Relaxed surfaces of GaTiKO4 (I-4)

Miller indices refer to the conventional cell with roughly a = 5.6 Å, c = 7.8 Å. A slab's termination, or an adsorbate's site, needn't be the most stable one. Unless it was free, the lattice is the bulk crystal's, which may come from another functional.

A (112) slab (4 Ga, 4 K, 16 O and 4 Ti atoms), relaxed in r2SCAN with the first 12 atoms held:
28
Lattice="5.647 0 0 0 7.868 0 0 0 26.8275" pbc="T T F"
O 0.964 6.456 11.401
O 3.766 7.296 11.399
Ga 5.481 0 11.701
K 5.481 3.934 11.701
Ti 2.658 5.901 11.701
O 0.086 0.572 13.425
O 2.908 5.346 13.403
O 3.705 2.522 14.224
O 0.86 3.362 14.221
K 2.575 0 14.524
Ti 5.398 1.967 14.524
Ga 2.575 3.934 14.524
O 0.292 0.479 8.053
K 2.729 7.512 8.448
O 3.616 2.125 8.71
O 0.836 3.419 8.754
Ti 5.466 1.837 8.943
Ga 2.498 3.332 9.316
O 3.039 4.515 10.541
O 0.154 1.489 10.715
O 0.033 1.306 16.235
O 2.84 4.497 16.22
O 3.453 7.357 16.906
Ga 5.198 7.584 16.921
Ti 2.471 5.827 17.433
O 0.621 6.281 17.381
K 5.044 3.813 17.904
O 3.019 5.192 18.88

A (301) slab (6 Ga, 6 K, 24 O and 6 Ti atoms), relaxed in r2SCAN with the first 16 atoms held:
42
Lattice="5.5636 0 0 2.7818 12.468 0 0 0 27.2872" pbc="T T F"
O 4.161 7.783 11.712
Ga 5.564 6.657 12.063
O 3.376 1.406 12.276
Ti 2.782 8.631 12.515
O 6.966 7.518 12.87
K 5.564 10.606 12.967
O 4.97 5.35 13.203
O 1.379 3.214 13.52
Ga 2.782 2.087 13.871
O 3.376 9.304 14.084
Ti 5.564 4.062 14.323
O 4.185 2.949 14.677
K 2.782 6.036 14.775
O 2.188 0.78 15.011
O 6.942 11.112 15.327
Ga 2.782 9.985 15.679
O 1.722 4.982 8.038
O 5.04 6.946 8.237
Ga 2.749 3.816 8.843
Ti 5.666 5.508 8.859
O 4.478 4.055 8.998
K 2.687 7.584 9.023
O 2.192 2.356 9.74
O 4.342 0.188 9.911
O 6.213 5.801 10.584
Ti 2.846 0.925 10.658
Ga 2.694 11.566 10.717
O 4.369 12.082 10.909
K 5.533 3.098 11.248
O 7.76 9.997 11.337
O 6.147 4.856 15.862
Ti 5.552 11.934 16.185
O 2.12 8.47 16.466
O 4.119 10.825 16.553
K 5.607 1.054 16.934
O 3.885 6.237 17.135
Ga 5.604 5.924 17.229
O 3.314 0.081 17.683
Ti 2.684 7.489 17.907
O 6.684 6.568 18.438
K 5.57 9.754 18.797
O 3.321 8.511 19.085

A (123) slab (6 Ga, 6 K, 24 O and 6 Ti atoms), relaxed in r2SCAN with the first 18 atoms held:
42
Lattice="5.647 0 0 -2.7406 12.1348 0 0 0 27.6288" pbc="T T F"
O 2.993 3.325 11.44
Ga 2.741 10.822 11.461
K -0.166 2.513 12.376
O 0.167 7.973 12.529
O 0.964 5.036 12.671
Ti 2.658 4.426 12.833
O 3.766 5.853 12.863
Ga -0.166 6.339 13.291
O 2.993 10.978 13.27
K -0.166 10.166 14.206
O 2.908 3.491 14.359
O 3.705 0.554 14.501
O 0.86 1.371 14.693
Ti 2.658 12.079 14.663
Ga 2.575 1.857 15.121
O 0.086 6.495 15.1
K 2.575 5.683 16.036
O 2.908 11.143 16.189
O -2.419 12.063 8.108
K 0.017 11.046 8.389
O 3.644 1.407 9.121
Ti -0.15 1.076 9.254
O 0.85 2.683 9.4
O 0.36 8.151 9.571
Ga 2.499 2.44 9.944
K 2.777 7.251 9.949
O -1.85 9.5 10.821
O 0.228 0.389 10.916
Ti -0.075 8.997 10.997
O 0.962 10.497 11.216
Ga 2.602 9.426 16.41
Ti -0.163 7.472 16.549
O 0.906 8.947 16.461
O 3.754 8.106 16.552
O 2.818 1.966 16.922
O 0.296 6.376 17.907
O 3.596 4.595 18.171
K 5.228 0.983 18.264
Ti 2.612 2.985 18.427
Ga -0.313 4.74 18.364
O 0.767 3.404 18.649
O 3.282 2.047 19.64
